Relaxed structures from a DFT study of SiMe3(NEt2) adsorbed on TiN(111), with a full layer of O in the places of the next N

They can include metastable forms and reference structures, such as a clean host or a free molecule. Learned potentials proposed many of the starting structures, and made any amorphous part.

A slab (C7H19N37O24SiTi48), relaxed in r2SCAN+rVV10 with the first 48 atoms held:
136
Lattice="10.3475 0 0 -5.1737 8.9612 0 0 0 30" pbc="T T F"
O 1.725 0 5
O 6.898 0 5
O -0.862 1.494 5
O 4.311 1.494 5
O 1.725 2.987 5
O 6.898 2.987 5
O -0.862 4.481 5
O 4.311 4.481 5
O -3.449 5.974 5
O 1.725 5.974 5
O -0.862 7.468 5
O 4.311 7.468 5
Ti 3.449 0 5.95
Ti 8.623 0 5.95
Ti 0.862 1.494 5.95
Ti 6.036 1.494 5.95
Ti -1.725 2.987 5.95
Ti 3.449 2.987 5.95
Ti 0.862 4.481 5.95
Ti 6.036 4.481 5.95
Ti -1.725 5.974 5.95
Ti 3.449 5.974 5.95
Ti -4.311 7.468 5.95
Ti 0.862 7.468 5.95
N 0 0 7.17
N 5.174 0 7.17
N 2.587 1.494 7.17
N 7.761 1.494 7.17
N 0 2.987 7.17
N 5.174 2.987 7.17
N -2.587 4.481 7.17
N 2.587 4.481 7.17
N 0 5.974 7.17
N 5.174 5.974 7.17
N -2.587 7.468 7.17
N 2.587 7.468 7.17
Ti 1.725 0 8.389
Ti 6.898 0 8.389
Ti -0.862 1.494 8.389
Ti 4.311 1.494 8.389
Ti 1.725 2.987 8.389
Ti 6.898 2.987 8.389
Ti -0.862 4.481 8.389
Ti 4.311 4.481 8.389
Ti -3.449 5.974 8.389
Ti 1.725 5.974 8.389
Ti -0.862 7.468 8.389
Ti 4.311 7.468 8.389
N 8.629 0.001 9.614
N 0.861 1.488 9.616
N 6.037 1.495 9.617
N -1.718 2.976 9.595
N 3.457 3 9.594
N 0.862 4.483 9.617
N 6.035 4.487 9.615
N -1.727 5.98 9.614
N 3.455 5.977 9.614
N -4.311 7.469 9.606
N 0.849 7.468 9.595
N -1.729 8.957 9.616
Ti 2.609 1.532 10.783
Ti 7.783 1.497 10.834
Ti -0.012 2.97 10.825
Ti 5.162 3.009 10.828
Ti -2.565 4.446 10.786
Ti 2.611 4.482 10.827
Ti -0.01 5.996 10.836
Ti 2.545 7.469 10.786
Ti -0.01 8.943 10.827
Ti 5.201 6.021 10.882
Ti -2.637 7.471 10.877
Ti -5.146 8.919 10.876
N 1.749 0.043 12.021
N -3.424 5.934 12.021
N 4.265 7.471 12.021
N -0.865 1.501 12.057
N 4.31 1.506 12.056
N 1.735 2.995 12.054
N 6.908 2.982 12.059
N -0.862 4.471 12.061
N 4.31 4.478 12.057
N 1.715 5.982 12.058
N -0.857 7.47 12.059
N 1.715 8.957 12.061
Ti 3.416 0.009 13.202
Ti 0.888 1.474 13.198
Ti 6.061 4.51 13.202
Ti -1.759 5.979 13.205
Ti 3.462 6.011 13.197
Ti 3.468 8.935 13.202
Ti 6.05 1.502 13.328
Ti 0.862 4.498 13.326
Ti -1.716 3.005 13.365
Ti 3.454 2.997 13.369
Ti 0.869 7.484 13.366
O 5.179 0.003 14.235
O 2.587 1.504 14.241
O 7.76 1.5 14.237
O -0.002 2.992 14.236
O 5.165 2.976 14.238
O 2.582 4.471 14.238
O 7.759 4.478 14.247
O 0.006 5.977 14.237
O 2.583 7.467 14.245
O -0.001 0.03 14.379
O 5.165 5.951 14.372
O -2.567 7.468 14.39
Ti 6.031 7.469 14.837
H 3.056 0.677 16.245
H -2.403 5.805 16.317
H 3.806 6.735 16.334
H 0.231 1.569 16.524
H 3.944 8.476 16.492
H 5.485 5.321 16.847
N 5.708 7.403 16.956
C 4.199 7.531 16.971
H -1.514 8.145 16.953
C 3.088 0.086 17.163
C -2.796 5.675 17.325
C 6.08 6.024 17.436
C 0.374 1.353 17.586
H 7.67 4.618 17.57
Si -3.79 8.774 17.846
H 3.645 0.672 17.902
H 0.935 2.193 18.006
H -2.18 6.25 18.015
H -0.605 1.333 18.067
H 2.444 7.501 18.159
C 3.52 7.45 18.33
H 5.763 5.93 18.479
H 3.725 6.514 18.849
H 3.792 8.281 18.98
C -3.678 8.319 19.659
H -3.001 7.482 19.833
H -4.639 8.078 20.112
H 1.909 0.219 20.193

A slab (C7H19N37O24SiTi48), relaxed in r2SCAN+rVV10 with the first 48 atoms held:
136
Lattice="10.3475 0 0 -5.1737 8.9612 0 0 0 30" pbc="T T F"
O 1.725 0 5
O 6.898 0 5
O -0.862 1.494 5
O 4.311 1.494 5
O 1.725 2.987 5
O 6.898 2.987 5
O -0.862 4.481 5
O 4.311 4.481 5
O -3.449 5.974 5
O 1.725 5.974 5
O -0.862 7.468 5
O 4.311 7.468 5
Ti 3.449 0 5.95
Ti 8.623 0 5.95
Ti 0.862 1.494 5.95
Ti 6.036 1.494 5.95
Ti -1.725 2.987 5.95
Ti 3.449 2.987 5.95
Ti 0.862 4.481 5.95
Ti 6.036 4.481 5.95
Ti -1.725 5.974 5.95
Ti 3.449 5.974 5.95
Ti -4.311 7.468 5.95
Ti 0.862 7.468 5.95
N 0 0 7.17
N 5.174 0 7.17
N 2.587 1.494 7.17
N 7.761 1.494 7.17
N 0 2.987 7.17
N 5.174 2.987 7.17
N -2.587 4.481 7.17
N 2.587 4.481 7.17
N 0 5.974 7.17
N 5.174 5.974 7.17
N -2.587 7.468 7.17
N 2.587 7.468 7.17
Ti 1.725 0 8.389
Ti 6.898 0 8.389
Ti -0.862 1.494 8.389
Ti 4.311 1.494 8.389
Ti 1.725 2.987 8.389
Ti 6.898 2.987 8.389
Ti -0.862 4.481 8.389
Ti 4.311 4.481 8.389
Ti -3.449 5.974 8.389
Ti 1.725 5.974 8.389
Ti -0.862 7.468 8.389
Ti 4.311 7.468 8.389
N 8.629 0.001 9.614
N 0.861 1.488 9.616
N 6.037 1.495 9.617
N -1.718 2.976 9.595
N 3.456 3 9.594
N 0.862 4.483 9.617
N 6.036 4.487 9.614
N -1.727 5.98 9.614
N 3.455 5.977 9.614
N -4.311 7.469 9.606
N 0.848 7.469 9.595
N -1.729 8.957 9.616
Ti 2.608 1.532 10.783
Ti 7.783 1.497 10.836
Ti -0.012 2.971 10.826
Ti 5.163 3.009 10.827
Ti -2.565 4.446 10.786
Ti 2.61 4.482 10.826
Ti -0.009 5.996 10.837
Ti 2.546 7.47 10.786
Ti -0.01 8.943 10.827
Ti 5.201 6.021 10.881
Ti -2.637 7.471 10.877
Ti -5.146 8.919 10.877
N 1.749 0.043 12.021
N -3.423 5.935 12.02
N 4.266 7.473 12.02
N -0.865 1.501 12.058
N 4.311 1.506 12.055
N 1.735 2.994 12.053
N 6.909 2.983 12.059
N -0.862 4.471 12.062
N 4.31 4.478 12.056
N 1.715 5.983 12.058
N -0.856 7.47 12.059
N 1.716 8.958 12.062
Ti 3.417 0.009 13.201
Ti 0.888 1.474 13.199
Ti 6.063 4.51 13.201
Ti -1.758 5.979 13.205
Ti 3.461 6.014 13.192
Ti 3.469 8.935 13.206
Ti 6.05 1.502 13.328
Ti 0.862 4.498 13.326
Ti -1.716 3.006 13.368
Ti 3.454 2.997 13.366
Ti 0.873 7.485 13.368
O 5.179 0.003 14.235
O 2.587 1.504 14.24
O 7.76 1.502 14.236
O -0.002 2.993 14.236
O 5.164 2.977 14.238
O 2.583 4.47 14.236
O 0.008 5.978 14.239
O 7.758 4.48 14.251
O 2.588 7.468 14.251
O -0.004 0.026 14.384
O 5.164 5.951 14.366
O -2.565 7.47 14.388
Ti 6.032 7.463 14.834
H 3.191 0.795 16.249
H 3.655 5.734 16.182
H 0.288 1.542 16.423
H -2.113 5.989 16.359
H 3.979 8.282 16.537
H 5.829 5.284 16.854
H -1.365 8.236 16.876
N 5.857 7.387 16.95
C 3.229 0.158 17.134
C 3.524 6.262 17.123
H 2.477 6.564 17.172
C 4.361 7.526 17.227
C -2.508 5.814 17.359
C 6.342 6.046 17.443
C 0.483 1.37 17.484
H -2.319 4.766 17.595
H 1.057 2.232 17.839
Si -3.656 8.816 17.783
H 3.777 0.708 17.907
H 3.717 5.571 17.944
H -0.472 1.365 18.011
H -1.948 6.425 18.067
H 4.247 7.935 18.237
H 6.005 5.935 18.48
C -3.63 8.4 19.608
H -2.949 7.582 19.847
H -4.615 8.151 20.006
H 1.895 0.323 20.148

A slab (C7H19N37O24SiTi48), relaxed in r2SCAN+rVV10 with the first 48 atoms held:
136
Lattice="10.3475 0 0 -5.1737 8.9612 0 0 0 30" pbc="T T F"
O 1.725 0 5
O 6.898 0 5
O -0.862 1.494 5
O 4.311 1.494 5
O 1.725 2.987 5
O 6.898 2.987 5
O -0.862 4.481 5
O 4.311 4.481 5
O -3.449 5.974 5
O 1.725 5.974 5
O -0.862 7.468 5
O 4.311 7.468 5
Ti 3.449 0 5.95
Ti 8.623 0 5.95
Ti 0.862 1.494 5.95
Ti 6.036 1.494 5.95
Ti -1.725 2.987 5.95
Ti 3.449 2.987 5.95
Ti 0.862 4.481 5.95
Ti 6.036 4.481 5.95
Ti -1.725 5.974 5.95
Ti 3.449 5.974 5.95
Ti -4.311 7.468 5.95
Ti 0.862 7.468 5.95
N 0 0 7.17
N 5.174 0 7.17
N 2.587 1.494 7.17
N 7.761 1.494 7.17
N 0 2.987 7.17
N 5.174 2.987 7.17
N -2.587 4.481 7.17
N 2.587 4.481 7.17
N 0 5.974 7.17
N 5.174 5.974 7.17
N -2.587 7.468 7.17
N 2.587 7.468 7.17
Ti 1.725 0 8.389
Ti 6.898 0 8.389
Ti -0.862 1.494 8.389
Ti 4.311 1.494 8.389
Ti 1.725 2.987 8.389
Ti 6.898 2.987 8.389
Ti -0.862 4.481 8.389
Ti 4.311 4.481 8.389
Ti -3.449 5.974 8.389
Ti 1.725 5.974 8.389
Ti -0.862 7.468 8.389
Ti 4.311 7.468 8.389
N 8.629 0.001 9.614
N 0.862 1.488 9.616
N 6.038 1.495 9.617
N -1.717 2.976 9.595
N 3.457 3 9.595
N 0.863 4.483 9.618
N 6.035 4.487 9.614
N -1.726 5.98 9.614
N 3.455 5.977 9.615
N -4.311 7.47 9.606
N 0.849 7.469 9.595
N -1.729 8.958 9.616
Ti 2.609 1.533 10.784
Ti 7.783 1.497 10.836
Ti -0.011 2.969 10.827
Ti 5.163 3.009 10.829
Ti -2.564 4.446 10.784
Ti 2.612 4.482 10.829
Ti -0.008 5.996 10.835
Ti 2.546 7.47 10.785
Ti -0.009 8.944 10.826
Ti 5.201 6.023 10.881
Ti -2.636 7.471 10.877
Ti -5.146 8.92 10.878
N 1.749 0.043 12.022
N -3.421 5.935 12.017
N 4.263 7.472 12.019
N -0.864 1.5 12.058
N 4.311 1.507 12.056
N 1.736 2.992 12.057
N 6.909 2.984 12.058
N -0.861 4.473 12.06
N 4.309 4.479 12.058
N 1.716 5.982 12.059
N -0.855 7.469 12.058
N 1.716 8.958 12.062
Ti 3.419 0.011 13.198
Ti 0.887 1.471 13.202
Ti 6.061 4.514 13.193
Ti -1.758 5.977 13.207
Ti 3.463 6.013 13.201
Ti 3.471 8.936 13.204
Ti 6.05 1.503 13.328
Ti 0.862 4.497 13.326
Ti -1.72 3.005 13.36
Ti 3.454 2.994 13.376
Ti 0.872 7.485 13.367
O 5.181 0.003 14.237
O 2.593 1.496 14.249
O 7.759 1.504 14.238
O -0.004 2.997 14.229
O 5.167 2.98 14.238
O 2.584 4.47 14.238
O 0.008 5.977 14.235
O 7.759 4.482 14.251
O 2.588 7.466 14.252
O 10.334 0.02 14.396
O 5.171 5.97 14.36
O -2.566 7.47 14.377
Ti -4.306 7.472 14.854
H 6.347 4.738 16.199
H 1.498 1.433 16.337
H 3.155 8.494 16.333
H -1.931 8.804 16.36
H -0.108 2.076 16.547
H 4.292 6.237 16.799
H -2.458 6.387 16.955
N 6.043 7.407 16.994
C 0.687 1.53 17.059
C 5.887 4.846 17.181
H 5.123 4.071 17.255
C 5.213 6.193 17.381
C -1.989 8.429 17.381
C 3.382 8.707 17.38
C -2.897 7.221 17.505
H 8.083 0.706 17.609
H -0.98 8.12 17.661
Si 5.198 8.889 17.727
H 1.055 2.152 17.881
H 6.645 4.648 17.939
H 2.889 0.288 18.035
H 2.904 7.942 17.994
H 4.937 6.299 18.437
H -2.972 6.912 18.555
C -4.848 8.798 19.574
H -3.798 8.935 19.838
H -0.231 0.657 20.036
H 5.149 7.873 20.034

A slab (C7H19N37O24SiTi48), relaxed in r2SCAN+rVV10 with the first 48 atoms held:
136
Lattice="10.3475 0 0 -5.1737 8.9612 0 0 0 30" pbc="T T F"
O 1.725 0 5
O 6.898 0 5
O -0.862 1.494 5
O 4.311 1.494 5
O 1.725 2.987 5
O 6.898 2.987 5
O -0.862 4.481 5
O 4.311 4.481 5
O -3.449 5.974 5
O 1.725 5.974 5
O -0.862 7.468 5
O 4.311 7.468 5
Ti 3.449 0 5.95
Ti 8.623 0 5.95
Ti 0.862 1.494 5.95
Ti 6.036 1.494 5.95
Ti -1.725 2.987 5.95
Ti 3.449 2.987 5.95
Ti 0.862 4.481 5.95
Ti 6.036 4.481 5.95
Ti -1.725 5.974 5.95
Ti 3.449 5.974 5.95
Ti -4.311 7.468 5.95
Ti 0.862 7.468 5.95
N 0 0 7.17
N 5.174 0 7.17
N 2.587 1.494 7.17
N 7.761 1.494 7.17
N 0 2.987 7.17
N 5.174 2.987 7.17
N -2.587 4.481 7.17
N 2.587 4.481 7.17
N 0 5.974 7.17
N 5.174 5.974 7.17
N -2.587 7.468 7.17
N 2.587 7.468 7.17
Ti 1.725 0 8.389
Ti 6.898 0 8.389
Ti -0.862 1.494 8.389
Ti 4.311 1.494 8.389
Ti 1.725 2.987 8.389
Ti 6.898 2.987 8.389
Ti -0.862 4.481 8.389
Ti 4.311 4.481 8.389
Ti -3.449 5.974 8.389
Ti 1.725 5.974 8.389
Ti -0.862 7.468 8.389
Ti 4.311 7.468 8.389
N 8.629 0.002 9.615
N 0.861 1.488 9.617
N 6.038 1.496 9.617
N -1.717 2.975 9.595
N 3.457 3.001 9.594
N 0.863 4.482 9.618
N 6.035 4.487 9.615
N -1.727 5.979 9.614
N 3.455 5.977 9.615
N -4.311 7.47 9.606
N 0.849 7.469 9.595
N -1.729 8.958 9.616
Ti 2.607 1.534 10.783
Ti 7.784 1.497 10.837
Ti -0.011 2.968 10.83
Ti 5.162 3.01 10.829
Ti -2.565 4.445 10.785
Ti 2.612 4.483 10.828
Ti -0.008 5.995 10.833
Ti 2.546 7.469 10.785
Ti -0.009 8.945 10.824
Ti 5.202 6.022 10.882
Ti -2.637 7.47 10.875
Ti -5.145 8.92 10.88
N 1.748 0.046 12.02
N -3.423 5.933 12.017
N 4.264 7.473 12.021
N -0.863 1.5 12.062
N 4.312 1.508 12.054
N 1.735 2.992 12.058
N 6.908 2.985 12.06
N -0.862 4.471 12.061
N 4.31 4.48 12.059
N 1.716 5.981 12.056
N -0.855 7.469 12.054
N 1.717 8.959 12.061
Ti 3.417 0.01 13.19
Ti 0.887 1.471 13.213
Ti 6.061 4.514 13.202
Ti -1.759 5.978 13.199
Ti 3.463 6.013 13.197
Ti 3.473 8.937 13.206
Ti 6.049 1.504 13.33
Ti 0.862 4.498 13.326
Ti -1.716 3.004 13.368
Ti 3.452 2.994 13.37
Ti 0.865 7.485 13.36
O 5.179 0.003 14.234
O 2.592 1.499 14.245
O 7.756 1.502 14.236
O -0.002 2.996 14.236
O 5.166 2.981 14.24
O -2.587 4.481 14.249
O 2.584 4.472 14.238
O 0.005 5.978 14.236
O 2.58 7.462 14.24
O -0.004 0.02 14.411
O 5.163 5.974 14.383
O -2.574 7.472 14.358
Ti -4.304 7.472 14.876
H 3.014 0.276 16.142
H 3.028 8.177 16.189
H 3.831 5.148 16.343
H -2.428 6.153 16.426
H 6.456 5.205 16.512
C -3.318 5.974 17.031
N -4.152 7.233 17.013
H 9.108 0.41 17.118
H -1.403 7.945 17.078
C -2.098 8.783 17.128
C 3.442 8.398 17.173
C 3.884 5.348 17.414
H 1.036 0.284 17.61
C -3.457 8.393 17.681
H 3.505 0.57 17.798
H 2.862 5.285 17.8
Si 4.537 7.04 17.804
H 4.463 4.55 17.884
H 2.6 8.495 17.865
H -2.252 4.596 18.243
C -2.895 5.464 18.398
H -3.361 8.152 18.743
H 6.605 5.145 19.003
H -2.322 6.204 18.959
C 4.699 7.267 19.658
H 4.894 8.307 19.925
H 5.456 6.645 20.134
H 3.732 7 20.096

A slab (C7H19N37O24SiTi48), relaxed in rev-vdW-DF2 with the first 48 atoms held:
136
Lattice="10.362 0 0 -5.181 8.9737 0 0 0 30.042" pbc="T T F"
O 1.727 0 5.007
O 6.908 0 5.007
O -0.863 1.496 5.007
O 4.317 1.496 5.007
O 1.727 2.991 5.007
O 6.908 2.991 5.007
O -0.863 4.487 5.007
O 4.317 4.487 5.007
O -3.454 5.982 5.007
O 1.727 5.982 5.007
O -0.863 7.479 5.007
O 4.317 7.479 5.007
Ti 3.454 0 5.958
Ti 8.635 0 5.958
Ti 0.863 1.496 5.958
Ti 6.045 1.496 5.958
Ti -1.727 2.991 5.958
Ti 3.454 2.991 5.958
Ti 0.863 4.487 5.958
Ti 6.045 4.487 5.958
Ti -1.727 5.982 5.958
Ti 3.454 5.982 5.958
Ti -4.317 7.479 5.958
Ti 0.863 7.479 5.958
N 0 0 7.18
N 5.181 0 7.18
N 2.591 1.496 7.18
N 7.772 1.496 7.18
N 0 2.991 7.18
N 5.181 2.991 7.18
N -2.591 4.487 7.18
N 2.591 4.487 7.18
N 0 5.982 7.18
N 5.181 5.982 7.18
N -2.591 7.479 7.18
N 2.591 7.479 7.18
Ti 1.727 0 8.401
Ti 6.908 0 8.401
Ti -0.863 1.496 8.401
Ti 4.317 1.496 8.401
Ti 1.727 2.991 8.401
Ti 6.908 2.991 8.401
Ti -0.863 4.487 8.401
Ti 4.317 4.487 8.401
Ti -3.454 5.982 8.401
Ti 1.727 5.982 8.401
Ti -0.863 7.479 8.401
Ti 4.317 7.479 8.401
N 8.641 0.001 9.627
N 0.862 1.49 9.629
N 6.046 1.497 9.63
N -1.72 2.981 9.608
N 3.462 3.005 9.608
N 0.864 4.489 9.63
N 6.044 4.493 9.627
N -1.729 5.989 9.627
N 3.46 5.986 9.627
N -4.317 7.479 9.62
N 0.85 7.479 9.608
N -1.731 8.97 9.629
Ti 2.611 1.533 10.8
Ti 7.792 1.5 10.848
Ti -0.01 2.977 10.842
Ti 5.172 3.011 10.843
Ti -2.569 4.454 10.802
Ti 2.611 4.488 10.842
Ti 2.552 7.481 10.801
Ti -0.008 8.959 10.842
Ti -0.008 6.003 10.85
Ti 5.207 6.026 10.892
Ti -2.636 7.482 10.888
Ti -5.155 8.936 10.888
N 1.749 0.039 12.039
N -3.43 5.947 12.038
N 4.276 7.482 12.037
N -0.866 1.503 12.072
N 4.317 1.507 12.07
N 1.737 2.999 12.069
N 6.918 2.987 12.073
N -0.863 4.48 12.076
N 4.316 4.485 12.071
N 1.718 5.99 12.073
N -0.858 7.48 12.074
N 1.719 8.971 12.075
Ti 3.422 0.012 13.22
Ti 0.891 1.479 13.217
Ti 6.073 4.515 13.219
Ti -1.762 5.985 13.223
Ti 3.464 6.022 13.213
Ti 3.469 8.947 13.221
Ti 6.057 1.504 13.347
Ti 0.864 4.502 13.346
Ti -1.719 3.007 13.379
Ti 3.46 3.005 13.38
Ti 0.867 7.493 13.381
O 5.185 0.003 14.263
O 2.591 1.506 14.264
O 7.772 1.502 14.265
O -0.002 2.996 14.265
O 5.173 2.984 14.265
O 2.588 4.48 14.265
O 7.769 4.487 14.274
O 0.005 5.986 14.265
O 2.587 7.478 14.27
O -0.004 0.029 14.412
O 5.176 5.962 14.392
O -2.569 7.483 14.419
Ti 6.04 7.48 14.879
H 2.912 0.775 16.289
H -2.271 5.95 16.392
H 3.86 6.565 16.381
H 3.871 8.324 16.531
H 0.014 1.537 16.588
H 5.652 5.273 16.865
C 4.194 7.396 17.021
N 5.714 7.375 17.012
H -1.544 8.351 17.113
C 2.971 0.24 17.249
C -2.677 5.775 17.397
C 6.184 6.017 17.481
H -2.488 4.718 17.635
C 0.156 1.314 17.657
Si -3.904 8.814 17.919
H 3.449 0.925 17.97
H 9.529 1.215 18.126
H 0.652 2.192 18.103
H -2.112 6.387 18.113
H 2.422 7.242 18.192
C 3.506 7.27 18.378
H 5.849 5.877 18.522
H 3.774 6.346 18.906
H 3.707 8.125 19.037
C -3.772 8.364 19.741
H -3.073 7.534 19.918
H 5.627 8.104 20.202
H 1.807 0.268 20.275

A slab (C7H19N37O24SiTi48), relaxed in vdW-DF2 with the first 48 atoms held:
136
Lattice="10.6041 0 0 -5.3021 9.1834 0 0 0 30.744" pbc="T T F"
O 1.768 0 5.124
O 7.069 0 5.124
O -0.883 1.531 5.124
O 4.418 1.531 5.124
O 1.768 3.061 5.124
O 7.069 3.061 5.124
O -0.883 4.592 5.124
O 4.418 4.592 5.124
O -3.535 6.122 5.124
O 1.768 6.122 5.124
O -0.883 7.653 5.124
O 4.418 7.653 5.124
Ti 3.534 0 6.098
Ti 8.837 0 6.098
Ti 0.883 1.531 6.098
Ti 6.186 1.531 6.098
Ti -1.768 3.061 6.098
Ti 3.534 3.061 6.098
Ti 0.883 4.592 6.098
Ti 6.186 4.592 6.098
Ti -1.768 6.122 6.098
Ti 3.534 6.122 6.098
Ti -4.418 7.653 6.098
Ti 0.883 7.653 6.098
N 0 0 7.348
N 5.302 0 7.348
N 2.651 1.531 7.348
N 7.953 1.531 7.348
N 0 3.061 7.348
N 5.302 3.061 7.348
N -2.651 4.592 7.348
N 2.651 4.592 7.348
N 0 6.122 7.348
N 5.302 6.122 7.348
N -2.651 7.653 7.348
N 2.651 7.653 7.348
Ti 1.768 0 8.597
Ti 7.069 0 8.597
Ti -0.883 1.531 8.597
Ti 4.418 1.531 8.597
Ti 1.768 3.061 8.597
Ti 7.069 3.061 8.597
Ti -0.883 4.592 8.597
Ti 4.418 4.592 8.597
Ti -3.535 6.122 8.597
Ti 1.768 6.122 8.597
Ti -0.883 7.653 8.597
Ti 4.418 7.653 8.597
N -1.76 3.051 9.826
N 3.542 3.074 9.825
N -4.418 7.654 9.838
N 0.87 7.654 9.826
N 8.84 0.001 9.851
N 0.883 1.528 9.852
N 6.187 1.532 9.858
N 0.883 4.594 9.857
N 6.186 4.595 9.852
N -1.768 6.126 9.852
N 3.538 6.124 9.852
N -1.77 9.181 9.853
Ti 7.984 1.544 11.102
Ti 2.681 1.583 11.058
Ti -0.023 3.041 11.095
Ti 5.278 3.084 11.096
Ti -2.623 4.544 11.06
Ti 2.681 4.582 11.095
Ti -0.005 6.156 11.105
Ti 2.596 7.654 11.058
Ti -0.007 9.154 11.097
Ti 5.339 6.185 11.155
Ti -2.719 7.656 11.152
Ti -5.266 9.126 11.151
N 1.797 0.052 12.303
N 1.781 3.067 12.349
N -3.504 6.074 12.303
N 4.361 7.656 12.302
N -0.886 1.538 12.352
N 4.414 1.545 12.35
N 7.083 3.06 12.353
N -0.888 4.58 12.358
N 4.417 4.589 12.353
N 1.758 6.135 12.352
N -0.878 7.655 12.355
N 1.758 9.175 12.356
Ti 3.494 0.001 13.513
Ti 0.906 1.501 13.51
Ti 6.207 4.633 13.516
Ti -1.809 6.136 13.517
Ti 3.557 6.162 13.508
Ti 3.561 9.156 13.512
Ti 6.198 1.541 13.619
Ti 0.884 4.607 13.619
Ti -1.762 3.08 13.783
Ti 3.537 3.068 13.781
Ti 0.89 7.668 13.785
O 2.655 1.547 14.583
O 7.959 1.55 14.577
O -0.013 3.067 14.58
O 5.284 3.053 14.579
O -2.649 4.586 14.594
O 2.653 4.576 14.579
O 0.015 6.136 14.578
O 2.642 7.653 14.59
O 0.012 9.178 14.578
O 0.011 0.005 14.721
O 5.31 6.127 14.71
O -2.657 7.657 14.735
Ti 6.181 7.657 15.244
H 3.017 0.719 16.682
H -2.425 6.045 16.794
H 3.96 6.819 16.809
H 0.097 1.586 16.969
H 4.001 8.566 16.952
H 5.732 5.48 17.337
C 4.301 7.641 17.439
N 5.849 7.596 17.429
H -1.614 8.513 17.54
C 3.054 0.21 17.647
C -2.807 5.91 17.806
C 6.295 6.21 17.923
C 0.242 1.378 18.032
H -2.653 4.86 18.066
Si -3.971 9.05 18.32
H 3.546 0.892 18.35
H -0.74 1.308 18.506
H 0.756 2.245 18.46
H -2.208 6.515 18.488
H 2.528 7.521 18.623
C 3.604 7.53 18.807
H 5.986 6.103 18.966
H 3.858 6.609 19.333
H 3.823 8.377 19.459
C -3.853 8.634 20.166
H -3.184 7.792 20.36
H -4.819 8.411 20.623
H 1.866 0.32 20.684
